Relaxed point defects in InAl4Sb5 (Imm2)

Each is one defect in a periodic cell, named by the atoms that it adds and removes. Nearby atoms may have rearranged, and its site needn't be the most stable one. Unless it was free, the lattice is the bulk crystal's, which may come from another functional.

One interstitial Mn atom (Al20In5MnSb25, charge +3, atomic moments summing to 3.9 μB), relaxed in r2SCAN+rVV10:
51
Lattice="-8.803 0 6.2303 2.2007 11.0107 3.1152 -4.4015 0 -12.4606" pbc="T T T"
Sb -4.374 2.341 -10.914
Al -6.612 2.262 -9.374
Sb -6.571 4.381 -7.773
Sb -2.175 8.624 -7.791
Mn -2.187 11.002 -6.369
Al -8.776 4.443 -6.272
Al -4.379 4.443 -6.264
Al -4.417 8.705 -6.262
Sb -4.444 10.977 -4.795
Sb -8.758 6.583 -4.675
Sb -4.371 6.574 -4.659
Sb -8.759 2.321 -4.645
Sb -4.374 2.315 -4.65
Al -2.174 2.236 -3.154
Al -10.976 6.469 -3.219
Al -2.174 6.53 -3.151
Al -6.563 2.248 -3.138
Al -10.946 2.274 -3.141
Al -6.572 6.524 -3.15
In -2.181 10.989 -3.064
In -6.697 10.994 -3.042
Sb -2.194 4.367 -1.558
Sb -10.978 4.393 -1.532
Sb -6.564 4.377 -1.546
Sb -6.563 8.637 -1.536
Sb -2.182 8.637 -1.536
Al 0.026 4.515 -0.113
Al -8.76 4.443 -0.047
Al -4.374 4.436 -0.028
Al -8.747 8.709 -0.024
Al -4.372 8.716 -0.028
Al 0.018 8.725 -0.046
Sb -8.721 10.988 1.432
Sb -4.381 10.978 1.357
Sb -0.019 10.976 1.365
Sb -8.783 2.325 1.585
Sb -4.378 2.284 1.561
Sb -8.784 6.569 1.568
Sb -4.378 6.571 1.567
Sb 0 6.581 1.568
Al -6.571 2.263 3.066
Al -6.577 6.543 3.066
Al -2.193 6.533 3.087
In -2.201 10.988 3.086
In -6.461 10.996 3.182
Sb -6.56 4.384 4.668
Sb -6.588 8.64 4.698
Sb -2.183 8.665 4.677
Al -4.377 8.717 6.177
Sb -4.355 10.987 7.567
In -6.584 10.994 9.207

One interstitial Mn atom (Al20In5MnSb25, charge -1, atomic moments summing to 2.9 μB), loosely relaxed in r2SCAN+rVV10:
51
Lattice="-8.803 0 6.2303 2.2007 11.0107 3.1152 -4.4015 0 -12.4606" pbc="T T T"
Sb -4.407 2.324 -10.873
Al -6.593 2.248 -9.338
Sb -6.6 4.398 -7.751
Sb -2.207 8.688 -7.762
Al -8.802 4.45 -6.215
Al -4.399 4.467 -6.23
Al -4.401 8.729 -6.234
Sb -4.412 10.991 -4.835
Sb -8.801 6.616 -4.654
Sb -8.787 2.315 -4.628
Sb -4.403 2.322 -4.646
Sb -4.415 6.602 -4.623
Al -11.005 2.25 -3.14
Al -6.594 2.253 -3.116
Al -2.203 2.27 -3.137
Al -11.016 6.543 -3.113
Al -6.618 6.551 -3.083
Al -2.203 6.565 -3.102
In -6.624 11.009 -3.115
In -2.209 11.005 -3.119
Sb -2.217 0.013 -1.727
Mn -8.78 6.57 -1.598
Sb -11.002 4.377 -1.535
Sb -6.566 4.385 -1.518
Sb -2.19 4.404 -1.531
Sb -6.561 8.695 -1.501
Sb -2.18 8.691 -1.505
In -8.843 0.006 -0.033
In -4.413 0.011 0.011
In -0.02 0.004 -0.007
Al -8.799 4.49 -0.001
Al -4.383 4.453 0.006
Al 0.007 4.457 -0.007
Al -8.801 8.698 -0.025
Al -4.381 8.746 0.01
Al 0.021 8.762 -0.004
Sb -8.832 10.981 1.351
Sb -4.405 11.005 1.401
Sb -8.807 2.329 1.567
Sb -4.386 2.325 1.611
Sb -8.779 6.614 1.638
Sb -4.39 6.599 1.595
Sb 0.003 6.609 1.583
Al -6.609 2.27 3.092
Al -6.58 6.563 3.142
Al -2.193 6.557 3.128
Sb -6.617 0.021 4.505
Sb -6.588 4.392 4.706
Sb -6.585 8.712 4.711
Sb -2.197 8.692 4.72
Al -4.403 8.775 6.233

One interstitial Mn atom (Al20In5MnSb25, charge -3), relaxed in r2SCAN+rVV10:
51
Lattice="-8.803 0 6.2303 2.2007 11.0107 3.1152 -4.4015 0 -12.4606" pbc="T T T"
Sb -4.41 2.362 -10.829
Al -6.607 2.302 -9.292
Sb -6.604 0.034 -7.891
Sb -2.198 8.742 -7.777
Sb -6.595 4.461 -7.726
In -8.908 0.001 -6.287
In -4.375 0.023 -6.202
Al -8.812 4.52 -6.188
Al -4.368 4.485 -6.209
Al -4.393 8.818 -6.233
Sb -8.836 2.321 -4.667
Sb -4.402 2.348 -4.602
Sb -8.779 6.687 -4.609
Sb -4.404 6.669 -4.63
Al -11 2.308 -3.088
Al -6.643 2.281 -3.148
Al -2.182 2.343 -3.088
Al -10.982 6.545 -3.074
Al -2.226 6.609 -3.054
Al -6.59 6.658 -3.061
Sb -2.192 0.028 -1.757
Sb -10.995 0.032 -1.719
Sb -6.671 0.094 -1.629
Sb -6.635 4.455 -1.639
Sb -2.288 4.451 -1.466
Sb -6.571 8.763 -1.452
Sb -10.912 4.413 -1.444
Sb -2.165 8.745 -1.448
Al -0.038 4.5 0.014
Al -8.831 8.781 0.006
Al 0.148 8.773 -0.047
Al -4.523 4.548 0.105
Al -4.36 8.861 0.068
Al -8.705 4.495 0.17
Mn -6.591 3.326 0.743
Sb -8.862 2.192 1.596
Sb -4.286 2.288 1.57
Sb -4.36 6.735 1.645
Sb 0.021 6.654 1.617
Sb -8.843 6.719 1.668
Al -6.597 5.207 2.131
Al -6.602 2.407 3.046
Al -2.176 6.622 3.143
In -2.175 10.99 3.093
In -6.681 10.804 3.259
Sb -6.645 0.078 4.388
Sb -6.598 8.338 4.561
Sb -6.61 4.446 4.773
Sb -2.221 8.728 4.765
In -8.787 0.072 6.189
Al -4.543 8.791 6.169

One interstitial Mn atom (Al20In5MnSb25, charge +5, atomic moments summing to 3.9 μB), relaxed in r2SCAN+rVV10:
51
Lattice="-8.803 0 6.2303 2.2007 11.0107 3.1152 -4.4015 0 -12.4606" pbc="T T T"
Sb -4.391 2.351 -10.889
Al -6.649 2.297 -9.36
Sb -2.204 8.624 -7.766
Sb -6.595 4.411 -7.75
Al -4.398 4.444 -6.272
Al -8.804 4.465 -6.264
Al -4.459 8.694 -6.25
Mn -2.191 11 -6.343
Sb -4.459 10.984 -4.799
Sb -8.767 2.325 -4.631
Sb -4.383 2.314 -4.642
Sb -8.787 6.589 -4.648
Sb -4.39 6.556 -4.638
Al -11.007 6.476 -3.21
Al -6.598 6.515 -3.157
Al -10.971 2.284 -3.133
Al -6.574 2.254 -3.141
Al -2.191 2.254 -3.146
Al -2.196 6.52 -3.15
In -2.225 10.983 -3.052
In -6.743 10.99 -3.012
Sb -10.995 4.401 -1.518
Sb -6.58 4.37 -1.528
Sb -2.212 4.367 -1.531
Sb -6.582 8.617 -1.52
Sb -2.194 8.623 -1.523
Al -8.779 4.431 -0.056
Al -0.003 4.54 -0.091
In -4.418 -0.001 -0.018
Al -4.393 4.448 -0.03
Al -8.782 8.679 -0.014
Al -4.396 8.711 -0.027
Al -0.003 8.738 -0.036
Sb -8.722 10.979 1.437
Sb -4.396 10.971 1.374
Sb -0.032 10.986 1.382
Sb -8.803 2.325 1.603
Sb -4.407 2.292 1.585
Sb -8.8 6.536 1.588
Sb -4.4 6.558 1.59
Sb -0.024 6.597 1.592
Al -6.602 2.285 3.081
Al -6.6 6.545 3.075
Al -2.214 6.562 3.089
In -6.485 10.996 3.2
Sb -6.586 4.39 4.701
Sb -6.613 8.633 4.715
Sb -2.215 8.674 4.698
Al -4.41 8.725 6.182
Sb -4.37 10.99 7.582
In -6.61 11.001 9.241

One interstitial Mn atom (Al20In5MnSb25, charge -2, atomic moments summing to 2.8 μB), loosely relaxed in r2SCAN+rVV10:
51
Lattice="-8.803 0 6.2303 2.2007 11.0107 3.1152 -4.4015 0 -12.4606" pbc="T T T"
Sb -4.39 2.372 -10.828
Al -6.581 2.287 -9.301
Sb -6.605 0.024 -7.899
Sb -2.225 8.741 -7.785
Sb -6.594 4.444 -7.733
In -8.892 0 -6.275
In -4.369 0.009 -6.226
Al -8.79 4.513 -6.178
Al -4.37 4.488 -6.221
Al -4.394 8.804 -6.221
Sb -8.829 2.316 -4.665
Sb -4.386 2.336 -4.64
Sb -4.39 6.65 -4.626
Sb -8.788 6.682 -4.613
Al -6.621 2.245 -3.183
Al -10.984 2.331 -3.082
Al -2.204 2.329 -3.085
Al -10.999 6.559 -3.092
Al -6.593 6.656 -3.095
Al -2.224 6.608 -3.044
Sb -2.178 0.02 -1.761
Sb -10.999 0.039 -1.74
Sb -6.616 4.412 -1.67
Sb -6.657 0.079 -1.64
Sb -10.917 4.443 -1.458
Sb -2.266 4.442 -1.462
Sb -6.587 8.746 -1.465
Sb -2.178 8.746 -1.453
Al 0.139 8.775 -0.061
Al -0.029 4.516 0.034
Al -8.849 8.8 -0.018
Al -4.372 8.859 0.056
Al -8.703 4.583 0.169
Al -4.494 4.571 0.153
Mn -6.606 3.293 0.743
Sb -8.886 2.182 1.545
Sb -4.314 2.2 1.588
Sb 0 6.668 1.619
Sb -8.844 6.776 1.686
Sb -4.367 6.76 1.669
Al -6.611 5.266 2.172
Al -6.615 2.441 3.125
In -2.159 10.932 3.074
Al -2.18 6.619 3.159
In -6.684 10.784 3.212
Sb -6.646 0.071 4.433
Sb -6.593 8.351 4.564
Sb -6.601 4.497 4.803
Sb -2.225 8.708 4.786
In -8.8 0.077 6.213
Al -4.544 8.802 6.182

One interstitial Mn atom (Al20In5MnSb25, charge +2, atomic moments summing to 4.4 μB), relaxed in r2SCAN+rVV10:
51
Lattice="-8.803 0 6.2303 2.2007 11.0107 3.1152 -4.4015 0 -12.4606" pbc="T T T"
Sb -4.384 2.335 -10.916
Al -6.626 2.258 -9.371
Sb -6.573 4.382 -7.78
Sb -2.172 8.626 -7.8
Mn -2.183 10.987 -6.354
Al -8.779 4.444 -6.267
Al -4.383 4.439 -6.255
Al -4.415 8.705 -6.257
Sb -4.454 10.985 -4.807
Sb -8.766 2.326 -4.653
Sb -4.381 2.317 -4.654
Sb -8.756 6.589 -4.678
Sb -4.366 6.58 -4.665
Al -10.974 6.46 -3.211
Al -6.572 2.242 -3.133
Al -2.181 2.23 -3.147
Al -10.953 2.265 -3.138
Al -6.569 6.521 -3.146
Al -2.17 6.525 -3.145
In -2.183 10.991 -3.071
In -6.701 10.992 -3.038
Sb -6.565 4.381 -1.555
Sb -2.192 4.369 -1.564
Sb -10.982 4.389 -1.536
Sb -6.555 8.642 -1.541
Sb -2.173 8.644 -1.546
Al 0.024 4.503 -0.099
Al -8.76 4.443 -0.042
Al -4.375 4.437 -0.024
Al -8.742 8.711 -0.022
Al -4.364 8.718 -0.021
Al 0.023 8.723 -0.038
Sb -8.709 10.993 1.424
Sb -4.381 10.982 1.352
Sb -0.02 10.977 1.358
Sb -8.788 2.331 1.581
Sb -4.388 2.292 1.552
Sb -8.781 6.578 1.561
Sb -4.373 6.578 1.559
Sb 0.004 6.583 1.564
Al -6.576 2.259 3.072
Al -6.573 6.539 3.072
Al -2.191 6.528 3.094
In -2.202 10.987 3.091
In -6.455 10.995 3.194
Sb -6.564 4.386 4.664
Sb -6.581 8.642 4.696
Sb -2.179 8.668 4.67
Al -4.371 8.718 6.186
Sb -4.355 10.992 7.561
In -6.586 10.987 9.21

One interstitial Mn atom (Al40In10MnSb50, charge +1, atomic moments summing to 3.8 μB), relaxed in r2SCAN+rVV10:
101
Lattice="2.2007 -11.0107 9.3455 8.803 0 -12.4606 6.6022 11.0107 9.3455" pbc="T T T"
Sb 6.614 -0.009 -7.96
Sb 10.998 4.411 -7.759
Al 8.78 -4.447 -6.206
In 8.786 0.007 -6.216
Sb 13.164 6.613 -4.681
Sb 8.819 -6.61 -4.642
Sb 8.819 -2.306 -4.629
Sb 8.799 2.321 -4.625
Al 11.015 -6.565 -3.11
Al 11.016 -2.258 -3.113
Al 6.611 -2.236 -3.136
Al 6.598 2.262 -3.116
Al 11.001 2.253 -3.119
Al 10.991 6.557 -3.105
Sb 2.205 0.013 -1.735
Sb 6.606 0.002 -1.711
Sb 11.005 0 -1.717
Sb 6.665 -4.399 -1.568
Sb 11.004 -8.703 -1.517
Sb 11.019 -4.408 -1.527
Sb 6.608 4.406 -1.526
Sb 11.007 4.4 -1.53
Sb 15.441 8.671 -1.523
Al 4.494 -4.476 -0.055
Al 8.806 -8.756 -0.005
Al 8.831 -4.451 0.013
Al 13.217 -4.447 0.001
In 4.391 0.017 -0.015
In 8.809 0.007 -0.001
In 13.2 0.005 -0.003
Al 8.807 4.455 0.002
Al 13.193 4.458 0.017
Al 13.219 8.731 0.004
Sb 4.423 -6.62 1.568
Sb 8.807 -6.61 1.584
Sb 4.387 -2.333 1.587
Sb 8.796 -2.308 1.591
Sb 13.196 -2.309 1.588
Sb 4.418 2.317 1.608
Sb 8.808 2.322 1.592
Sb 13.211 2.317 1.598
Sb 8.811 6.614 1.58
Sb 13.208 6.602 1.599
Al 11.001 -6.559 3.124
Al 6.619 -6.546 3.13
Al 6.606 -2.277 3.122
Al 10.998 -2.252 3.108
Al 15.401 -2.24 3.087
Al 2.206 2.281 3.095
Al 6.619 2.261 3.116
Al 11.003 2.261 3.106
Al 15.405 2.256 3.114
Al 6.614 6.56 3.11
Al 11.002 6.559 3.113
In 11.01 10.999 3.108
Al 2.212 -2.207 3.21
Sb 6.598 -0.005 4.501
Sb 11.009 0.005 4.505
Sb 15.405 -0.004 4.518
Sb 2.205 0.056 4.545
Sb 6.611 -8.699 4.695
Sb 6.622 -4.405 4.72
Sb 11.008 -4.398 4.698
Sb 6.61 4.414 4.704
Sb 11.012 4.41 4.699
Sb 11.01 8.687 4.711
Sb 2.211 -4.379 4.77
Al 4.419 -8.737 6.216
Al 8.822 -4.449 6.242
In 4.426 -0.005 6.246
In 8.807 -0.016 6.212
In 13.198 -0.002 6.227
Al 4.402 4.436 6.219
Al 8.812 4.433 6.233
Al 13.214 4.435 6.219
Al 8.812 8.766 6.225
Al 4.444 -4.449 6.258
Sb 4.415 -6.608 7.826
Sb 4.418 -2.314 7.843
Sb 8.821 -2.31 7.827
Sb 13.229 -2.313 7.82
Sb 4.399 2.318 7.831
Sb 8.803 2.297 7.808
Sb 13.214 2.314 7.824
Sb 8.813 6.605 7.837
In 2.217 -11.003 9.326
Al 6.624 -2.256 9.345
Al 11.024 -2.253 9.335
Al 6.613 2.235 9.317
Al 10.999 2.239 9.308
Al 6.532 6.528 9.297
Al 6.616 -6.561 9.354
Sb 11.013 0.004 10.741
Sb 6.606 0.001 10.754
Sb 6.614 -4.404 10.935
Sb 6.588 4.387 10.922
Mn 8.833 6.56 10.97
In 8.814 -0.009 12.454
Al 8.803 4.451 12.505
Sb 8.813 -2.323 14.059
Sb 8.807 2.307 14.062

One interstitial Mn atom (Al40In10MnSb50, atomic moments summing to 3.3 μB), relaxed in r2SCAN+rVV10:
101
Lattice="2.2007 -11.0107 9.3455 8.803 0 -12.4606 6.6022 11.0107 9.3455" pbc="T T T"
Sb 6.617 -0.012 -7.959
Sb 11.002 4.411 -7.753
Al 8.79 -4.451 -6.207
In 4.408 0.001 -6.241
In 8.783 -0.002 -6.201
Sb 13.187 6.616 -4.658
Sb 8.797 -6.606 -4.624
Sb 8.796 -2.32 -4.609
Sb 8.796 2.32 -4.616
Al 11.004 -6.571 -3.105
Al 6.589 -2.258 -3.106
Al 11.005 -2.263 -3.111
Al 6.598 2.253 -3.102
Al 11.002 2.253 -3.115
Al 11 6.556 -3.103
Sb 2.198 0.013 -1.737
Sb 6.599 -0.005 -1.702
Sb 11.001 -0.003 -1.711
Sb 11.001 -8.714 -1.517
Sb 6.58 -4.4 -1.506
Sb 10.995 -4.413 -1.521
Sb 6.599 4.404 -1.518
Sb 11.005 4.399 -1.521
Sb 15.466 8.642 -1.505
Al 8.804 -8.757 0
Al 4.369 -4.483 0.013
Al 8.792 -4.453 0.014
Al 13.201 -4.448 0.004
In 4.382 -0.004 -0.007
In 8.8 -0.004 0.008
In 13.204 0.005 0
Al 8.802 4.45 0.007
Al 13.201 4.45 0.015
Al 13.235 8.723 0.005
Sb 4.438 -6.648 1.603
Sb 8.809 -6.61 1.595
Sb 4.384 -2.316 1.624
Sb 8.79 -2.316 1.607
Sb 13.198 -2.31 1.594
Sb 4.402 2.309 1.601
Sb 8.804 2.315 1.598
Sb 13.211 2.313 1.606
Sb 8.805 6.607 1.587
Sb 13.202 6.592 1.606
Al 6.621 -6.562 3.141
Al 11.005 -6.562 3.128
Al 6.597 -2.272 3.135
Al 10.998 -2.256 3.112
Al 15.405 -2.246 3.096
Al 11.005 2.25 3.108
Al 2.198 2.275 3.105
Al 6.603 2.252 3.11
Al 15.408 2.262 3.123
Al 6.607 6.565 3.119
Al 10.997 6.559 3.125
Al 2.226 -2.207 3.21
Sb 6.603 -0.004 4.516
Sb 11.006 -0.002 4.516
Sb 15.414 -0.004 4.518
Sb 2.193 0.048 4.553
Sb 6.608 -8.703 4.721
Sb 6.617 -4.412 4.723
Sb 11.007 -4.401 4.706
Sb 6.606 4.402 4.695
Sb 11.008 4.397 4.697
Sb 11.005 8.702 4.707
Sb 2.206 -4.378 4.751
Al 4.399 -8.735 6.221
Al 8.815 -4.451 6.247
In 4.414 -0.004 6.248
In 8.806 -0.005 6.232
In 13.209 -0.004 6.226
Al 4.406 4.448 6.227
Al 8.805 4.43 6.221
Al 13.193 4.452 6.248
Al 8.802 8.774 6.209
Al 4.423 -4.444 6.251
Sb 4.404 -6.6 7.826
Sb 4.412 -2.315 7.848
Sb 8.819 -2.313 7.835
Sb 13.234 -2.317 7.829
Sb 4.396 2.32 7.828
Sb 8.81 2.311 7.823
Sb 13.21 2.309 7.826
Sb 8.796 6.607 7.772
Al 6.616 -2.255 9.349
Al 11.025 -2.259 9.341
Al 11.006 2.248 9.327
Al 6.607 2.251 9.318
Al 6.587 6.508 9.29
In 6.62 10.98 9.346
Al 6.602 -6.561 9.358
Sb 6.601 0.009 10.741
Sb 11.005 0.002 10.74
Sb 6.605 -4.403 10.94
Sb 6.585 4.382 10.924
Mn 8.815 6.585 10.912
In 8.801 0.021 12.453
Al 8.807 4.481 12.466
Sb 8.804 -2.3 14.047
Sb 8.797 2.344 14.054
